Relaxed surfaces of TiVGaN (P63mc)

Miller indices refer to the conventional cell with roughly a = 3.0 Å, c = 12.9 Å. A slab's termination, or an adsorbate's site, needn't be the most stable one. Unless it was free, the lattice is the bulk crystal's, which may come from another functional.

A (10-14) slab (12 Ga, 12 N, 12 Ti and 12 V atoms, net moment 0.3 μB), relaxed in r2SCAN with the first 18 atoms held:
48
Lattice="2.9495 0 0 0 16.5652 0 0 0 26.0926" pbc="T T F"
Ga 1.475 4.232 10.691
Ga 0 13.055 11.377
Ti 0 15.813 11.376
N 0 1.208 11.997
Ti 1.475 8.05 12.035
N 0 9.491 11.997
V 1.475 10.876 11.984
V 0 3.131 12.667
Ga 0 5.817 12.704
Ti 1.475 0.833 13.389
Ga 1.475 14.64 13.39
N 1.475 2.793 14.01
Ti 0 9.635 14.048
N 1.475 11.076 14.01
V 0 12.461 13.997
V 1.475 4.716 14.68
Ga 1.475 7.402 14.717
Ti 0 2.418 15.402
Ga 0 9.98 7.378
Ti 0 12.834 7.351
N 0 6.384 7.862
N 0 14.625 8.017
Ti 1.475 5.009 8.07
V 1.475 7.721 8.053
Ga 0 2.709 8.594
V 0 16.477 8.705
Ga 1.475 11.484 9.322
Ti 1.475 14.22 9.312
Ti 0 6.483 10.02
N 1.475 7.941 10.005
V 0 9.326 10.012
N 1.475 16.185 9.988
V 1.475 1.556 10.645
Ga 0 16.235 15.368
N 0 4.366 16.029
Ti 1.475 11.225 16.045
N 0 12.644 16.039
V 1.475 14.031 16.003
V 0 6.306 16.66
Ga 0 9.028 16.746
Ga 1.475 1.147 17.432
Ti 1.475 4.107 17.397
V 0 15.493 17.833
N 1.475 5.905 18.001
Ti 0 12.821 18.075
N 1.475 14.217 18.145
V 1.475 7.724 18.467
Ga 1.475 10.483 18.753

A (0001) slab (4 Ga, 4 N, 4 Ti and 4 V atoms), relaxed in r2SCAN with the first 6 atoms held:
16
Lattice="2.9495 0 0 0 5.1242 0 0 0 25.5463" pbc="T T F"
N 0 0 10.534
N 1.475 2.562 10.534
Ti 1.475 0.861 11.689
Ti 0 3.423 11.689
Ga 0 1.718 13.857
Ga 1.475 4.28 13.857
Ga 1.475 0.888 7.281
Ga 0 3.45 7.281
V 0 1.712 9.432
V 1.475 4.274 9.432
V 1.475 0.851 15.944
V 0 3.414 15.944
N 0 0.001 17.037
N 1.475 2.564 17.037
Ti 0 1.701 18.151
Ti 1.475 4.263 18.151

A (11-28) slab (20 Ga, 20 N, 20 Ti and 20 V atoms, net moment 5.7 μB), relaxed in r2SCAN with the first 32 atoms held:
80
Lattice="5.1242 0 0 0 17.566 0 0 0 25.2062" pbc="T T F"
Ti 3.423 5.696 10.628
Ti 1.701 14.479 10.628
N 2.562 3.85 10.945
N 2.562 12.633 10.945
Ga 4.28 8.293 10.991
Ga 0.844 17.076 10.991
V 1.716 2.046 11.301
V 3.409 10.829 11.301
Ti 0.861 4.705 11.72
Ti 4.263 13.488 11.72
N 0 2.859 12.037
N 0 11.642 12.037
Ga 1.718 7.302 12.084
Ga 3.406 16.085 12.084
V 4.278 1.056 12.393
V 0.847 9.839 12.393
Ti 3.423 3.715 12.813
Ti 1.701 12.498 12.813
N 2.562 1.869 13.13
N 2.562 10.652 13.13
Ga 4.28 6.312 13.177
Ga 0.844 15.095 13.177
V 1.716 0.066 13.486
V 3.409 8.849 13.486
Ti 0.861 2.724 13.906
Ti 4.263 11.507 13.906
N 0 0.878 14.223
N 0 9.661 14.223
Ga 1.718 5.321 14.269
Ga 3.406 14.104 14.269
V 0.847 7.858 14.578
V 4.278 16.641 14.578
Ti 0.76 8.548 7.416
Ti 4.364 17.331 7.416
N 4.942 6.866 7.617
N 0.183 15.649 7.617
Ga 3.424 2.387 7.724
Ga 1.7 11.17 7.724
V 4.194 5.111 8.118
V 0.931 13.894 8.118
Ti 3.35 7.687 8.483
Ti 1.774 16.47 8.483
Ga 0.876 1.57 8.625
Ga 4.248 10.353 8.625
N 2.553 5.825 8.72
N 2.571 14.608 8.72
V 1.784 4.027 9.176
V 3.34 12.81 9.176
Ti 0.875 6.664 9.42
Ti 4.249 15.447 9.42
N 0.019 4.833 9.836
N 5.106 13.616 9.836
Ga 3.471 0.532 9.889
Ga 1.653 9.315 9.889
V 4.315 3.046 10.232
V 0.809 11.829 10.232
Ti 3.384 1.726 14.98
Ti 1.74 10.509 14.98
Ga 4.302 4.326 15.285
Ga 0.823 13.109 15.285
N 2.561 8.683 15.35
N 2.563 17.466 15.35
V 3.454 6.89 15.71
V 1.67 15.673 15.71
Ti 0.816 0.746 16.059
Ti 4.308 9.529 16.059
N 5.105 7.724 16.477
N 0.019 16.507 16.477
V 0.81 5.923 16.642
V 4.314 14.706 16.642
Ga 1.688 3.304 16.65
Ga 3.436 12.087 16.65
Ti 1.649 8.432 17.147
Ti 3.476 17.215 17.147
Ga 4.303 2.479 17.459
N 2.37 6.667 17.519
Ga 0.822 11.262 17.459
N 2.754 15.45 17.519
V 3.414 5.095 17.565
V 1.71 13.878 17.565

A (10-18) slab (16 Ga, 16 N, 16 Ti and 16 V atoms, net moment 0.4 μB), relaxed in r2SCAN with the first 28 atoms held:
64
Lattice="2.9495 0 0 0 24.2797 0 0 0 25.2991" pbc="T T F"
Ti 0 7.421 10.632
N 0 9.476 10.569
V 0 11.512 10.563
N 0 21.616 10.569
Ga 1.475 16.221 11.08
Ti 1.475 20.269 11.082
V 0 0.802 11.47
Ga 0 4.819 11.548
N 1.475 11.639 11.942
V 1.475 13.675 11.936
N 1.475 23.779 11.942
Ti 1.475 9.584 12.006
Ga 0 18.384 12.454
Ti 0 22.432 12.456
V 1.475 2.965 12.843
Ga 1.475 6.982 12.922
N 0 1.662 13.316
N 0 13.802 13.316
V 0 15.838 13.309
Ti 0 11.747 13.379
Ti 1.475 0.316 13.829
Ga 1.475 20.547 13.827
V 0 5.128 14.217
Ga 0 9.145 14.295
N 1.475 3.825 14.689
N 1.475 15.965 14.689
V 1.475 18.001 14.683
Ti 1.475 13.91 14.752
V 1.475 18.562 7.516
Ga 1.475 22.588 7.466
N 0 17.248 7.714
Ti 0 3.24 7.836
N 0 5.152 7.893
V 0 7.094 7.866
Ga 1.475 11.801 8.303
Ti 1.475 16.027 8.381
Ga 0 0.511 8.684
V 0 20.823 8.749
Ti 1.475 5.231 9.246
N 1.475 7.307 9.184
V 1.475 9.352 9.22
N 1.475 19.508 9.214
Ga 0 13.982 9.515
Ti 0 18.128 9.71
Ga 1.475 2.644 10.129
V 1.475 22.938 10.132
Ti 0 2.475 15.16
Ga 0 22.725 15.165
V 1.475 7.271 15.591
Ga 1.475 11.347 15.816
V 0 20.164 16.023
N 0 5.954 16.074
Ti 0 16.12 16.104
N 0 18.148 16.072
Ti 1.475 4.59 16.601
Ga 1.475 0.616 16.687
V 0 9.311 16.808
Ga 0 13.502 17.016
V 1.475 22.153 17.218
N 1.475 20.247 17.385
N 1.475 8.206 17.525
Ti 1.475 18.369 17.473
Ti 0 6.873 17.847
Ga 0 2.745 17.897

A (10-16) slab (16 Ga, 16 N, 16 Ti and 16 V atoms, net moment 1.1 μB), relaxed in r2SCAN with the first 26 atoms held:
64
Lattice="2.9495 0 0 0 20.1419 0 0 0 26.9138" pbc="T T F"
N 0 7.512 10.951
N 1.475 17.583 10.951
V 0 9.53 11.222
Ga 0 2.765 11.286
Ti 0 16.179 11.276
V 1.475 0.751 12.316
Ti 1.475 7.423 12.389
Ga 1.475 14.124 12.378
N 1.475 9.467 12.607
N 0 19.538 12.607
Ga 1.475 4.72 12.942
V 1.475 11.485 12.878
Ti 1.475 18.134 12.932
V 0 2.706 13.972
Ti 0 9.378 14.045
Ga 0 16.08 14.033
N 1.475 1.352 14.262
N 0 11.423 14.262
V 0 13.441 14.533
Ga 0 6.675 14.597
Ti 0 20.09 14.587
V 1.475 4.662 15.627
Ti 1.475 11.334 15.7
Ga 1.475 18.035 15.689
N 0 3.307 15.918
N 1.475 13.378 15.918
Ti 0 1.716 7.389
Ga 0 8.124 7.414
N 1.475 13.638 7.526
V 0 14.971 7.513
N 0 3.601 7.681
Ga 0 19.044 7.915
V 0 5.548 8
Ti 0 12.341 8.027
Ga 1.475 10.154 8.872
Ti 1.475 3.478 9.032
V 1.475 17.051 9.029
N 1.475 5.544 9.31
N 0 15.685 9.32
Ga 1.475 0.783 9.577
V 1.475 7.57 9.606
Ti 1.475 14.24 9.625
Ti 0 5.447 10.74
Ga 0 12.157 10.729
V 0 18.952 10.686
Ti 1.475 1.905 16.214
Ga 1.475 8.609 16.185
V 1.475 15.405 16.189
V 0 6.593 17.268
Ti 0 13.314 17.34
Ga 0 20.04 17.347
N 1.475 5.225 17.587
N 0 15.344 17.588
V 0 17.367 17.812
Ti 0 3.812 17.905
Ga 0 10.636 18.046
V 1.475 8.479 18.716
Ga 1.475 1.735 19.041
Ti 1.475 15.364 18.981
N 1.475 17.255 19.199
N 0 7.291 19.29
V 1.475 19.124 19.308
Ti 1.475 5.925 19.458
Ga 1.475 12.637 19.563

A (1 0 -1 10) slab (20 Ga, 20 N, 20 Ti and 20 V atoms, net moment 1 μB), relaxed in r2SCAN with the first 53 atoms held:
80
Lattice="2.9495 0 0 0 28.7371 0 0 0 30.9444" pbc="T T F"
Ga 1.475 22.079 11.596
N 1.475 0.947 11.732
N 0 15.316 11.732
Ga 1.475 8.489 11.991
V 1.475 4.483 12.297
Ti 0 28.393 12.371
V 1.475 19.627 12.691
Ga 0 24.364 12.756
N 0 3.232 12.892
N 1.475 17.6 12.892
Ga 0 10.774 13.152
Ti 1.475 15.561 13.151
Ti 1.475 1.941 13.532
V 0 6.768 13.458
V 0 21.911 13.851
Ga 1.475 26.648 13.916
N 1.475 5.516 14.052
N 0 19.885 14.052
Ga 1.475 13.058 14.312
Ti 0 17.845 14.312
V 1.475 9.052 14.618
Ti 0 4.225 14.692
V 1.475 24.195 15.011
Ga 0 0.195 15.077
N 0 7.8 15.213
N 1.475 22.169 15.213
Ga 0 15.342 15.472
Ti 1.475 20.129 15.472
V 0 11.336 15.778
Ti 1.475 6.509 15.852
Ga 1.475 2.48 16.237
V 0 26.48 16.172
N 1.475 10.085 16.373
N 0 24.453 16.373
Ga 1.475 17.627 16.633
Ti 0 22.414 16.632
V 1.475 13.62 16.939
Ti 0 8.794 17.013
V 1.475 0.027 17.332
Ga 0 4.764 17.397
N 0 12.369 17.533
N 1.475 26.737 17.533
Ga 0 19.911 17.793
Ti 1.475 24.698 17.793
V 0 15.905 18.099
Ti 1.475 11.078 18.173
V 0 2.311 18.492
Ga 1.475 7.048 18.558
N 0 0.285 18.694
N 1.475 14.653 18.694
Ti 0 26.982 18.953
Ti 0 13.362 19.333
V 1.475 18.189 19.259
Ga 1.475 28.124 7.394
Ga 0 1.512 8.471
V 0 26.415 8.911
N 1.475 25.095 9.314
Ga 1.475 3.991 9.61
V 1.475 28.674 10.041
Ti 0 23.948 10.076
Ga 0 19.68 10.466
N 0 27.417 10.598
Ga 0 6.209 10.763
V 0 2.221 11.112
Ti 1.475 26.108 11.22
V 0 17.144 11.612
V 1.475 4.6 19.664
Ga 0 9.378 19.715
N 1.475 2.577 19.86
N 0 17.064 19.972
Ti 1.475 0.545 20.078
Ti 1.475 15.751 20.374
V 0 6.898 20.802
Ga 1.475 11.641 20.922
N 0 4.87 21.018
Ti 0 2.843 21.239
V 1.475 9.123 21.894
N 1.475 7.122 22.164
Ti 1.475 5.15 22.4
Ti 0 7.571 23.485

A (11-26) slab (20 Ga, 20 N, 20 Ti and 20 V atoms), relaxed in r2SCAN with the first 32 atoms held:
80
Lattice="5.1242 0 0 0 15.7375 0 0 0 26.3254" pbc="T T F"
N 2.562 4.573 11.009
N 0 12.442 11.009
V 1.716 2.837 11.611
V 0.847 10.706 11.611
Ga 0.844 0.282 11.658
Ti 0.861 5.529 11.658
Ga 1.718 8.151 11.658
Ti 1.701 13.397 11.658
N 0 3.744 12.228
N 2.562 11.613 12.228
V 4.278 2.008 12.831
V 3.409 9.877 12.831
Ti 3.423 4.699 12.878
Ga 4.28 7.321 12.877
Ti 4.263 12.568 12.878
Ga 3.406 15.19 12.877
N 2.562 2.915 13.448
N 0 10.784 13.448
V 1.716 1.179 14.051
Ti 0.861 3.87 14.097
Ga 1.718 6.492 14.097
V 0.847 9.047 14.051
Ti 1.701 11.739 14.097
Ga 0.844 14.361 14.097
N 0 2.086 14.667
N 2.562 9.955 14.667
V 4.278 0.35 15.27
Ti 3.423 3.041 15.317
Ga 4.28 5.663 15.316
V 3.409 8.218 15.27
Ti 4.263 10.91 15.317
Ga 3.406 13.532 15.316
N 4.914 6.876 7.426
N 2.772 14.745 7.426
Ti 4.227 0.067 7.955
Ga 3.415 2.692 8.016
Ti 3.459 7.936 7.955
Ga 4.271 10.561 8.017
V 4.154 5.305 8.105
V 3.532 13.174 8.105
N 2.548 6.218 8.507
N 0.014 14.087 8.507
Ga 0.854 1.999 9.028
Ti 0.876 7.142 9.027
Ga 1.708 9.868 9.028
Ti 1.687 15.011 9.027
V 1.79 4.504 9.24
V 0.772 12.373 9.24
N 0.036 5.397 9.79
N 2.526 13.266 9.79
Ga 3.382 1.141 10.348
Ga 4.305 9.01 10.348
V 4.299 3.67 10.428
V 3.387 11.539 10.428
Ti 3.447 6.362 10.456
Ti 4.239 14.23 10.456
N 2.549 1.275 15.892
N 0.013 9.144 15.892
Ti 0.818 2.224 16.536
Ga 1.768 4.834 16.456
V 0.902 7.415 16.478
Ti 1.744 10.093 16.536
Ga 0.794 12.703 16.456
V 1.66 15.283 16.478
N 5.102 0.424 17.113
N 2.584 8.293 17.112
Ti 3.37 1.32 17.726
V 3.477 6.575 17.683
Ti 4.316 9.189 17.726
V 4.21 14.443 17.683
Ga 4.216 3.951 17.969
Ga 3.471 11.82 17.969
N 5.114 7.468 18.417
N 2.572 15.336 18.417
V 0.956 5.75 18.681
V 1.607 13.619 18.681
Ti 0.926 0.503 18.916
Ga 1.75 3.177 18.941
Ti 1.637 8.372 18.916
Ga 0.812 11.046 18.941

A (11-26) slab (20 Ga, 20 N, 20 Ti and 20 V atoms, net moment 2.3 μB), relaxed in r2SCAN with the first 30 atoms held:
80
Lattice="5.1242 0 0 0 15.7375 0 0 0 26.8956" pbc="T T F"
V 1.716 1.179 11.611
V 0.847 9.047 11.611
Ti 0.861 3.87 11.658
Ga 1.718 6.492 11.658
Ti 1.701 11.739 11.658
Ga 0.844 14.361 11.658
N 0 2.086 12.228
N 2.562 9.955 12.228
V 4.278 0.35 12.831
V 3.409 8.218 12.831
Ti 3.423 3.041 12.878
Ga 4.28 5.663 12.877
Ti 4.263 10.91 12.878
Ga 3.406 13.532 12.877
N 2.562 1.257 13.448
N 0 9.125 13.448
Ti 0.861 2.212 14.097
Ga 1.718 4.834 14.097
V 0.847 7.389 14.051
Ti 1.701 10.081 14.097
Ga 0.844 12.703 14.097
V 1.716 15.258 14.051
N 0 0.428 14.667
N 2.562 8.296 14.667
Ti 3.423 1.383 15.317
Ga 4.28 4.005 15.316
V 3.409 6.56 15.27
Ti 4.263 9.251 15.317
Ga 3.406 11.874 15.316
V 4.278 14.429 15.27
N 4.917 5.215 7.426
Ga 3.37 1.015 8.017
Ti 3.463 6.273 7.957
Ga 4.342 8.872 8.025
Ti 4.227 14.158 8.034
V 4.153 3.645 8.103
V 3.573 11.439 8.094
N 0.055 12.462 8.439
N 2.55 4.559 8.51
Ga 0.847 0.317 9.027
Ti 0.878 5.488 9.03
Ga 1.744 8.231 9.013
V 0.777 10.744 9.234
Ti 1.674 13.356 9.168
V 1.802 2.846 9.252
N 0.042 3.738 9.788
N 2.54 11.6 9.795
V 4.309 2.005 10.423
Ga 4.308 7.345 10.357
V 3.386 9.88 10.433
Ti 4.25 12.58 10.424
Ga 3.398 15.214 10.397
Ti 3.451 4.701 10.457
N 2.581 2.909 11.026
N 5.113 10.782 11.021
N 0.013 7.483 15.893
N 2.552 15.356 15.895
Ti 0.82 0.558 16.518
Ga 1.782 3.175 16.48
V 0.9 5.744 16.478
Ti 1.741 8.441 16.53
Ga 0.788 11.05 16.458
V 1.661 13.621 16.477
N 2.572 6.643 17.121
N 5.102 14.513 17.104
Ti 4.308 7.551 17.712
V 4.213 12.805 17.69
Ti 3.373 15.419 17.738
V 3.454 4.927 17.784
Ga 4.24 2.295 17.972
Ga 3.435 10.185 17.954
N 5.105 5.828 18.391
N 2.567 13.707 18.423
V 0.944 4.137 18.652
V 1.598 12.004 18.671
Ga 1.719 1.557 18.897
Ti 1.639 6.705 18.929
Ga 0.791 9.464 18.903
Ti 0.904 14.611 18.92
N 2.363 5.019 19.384
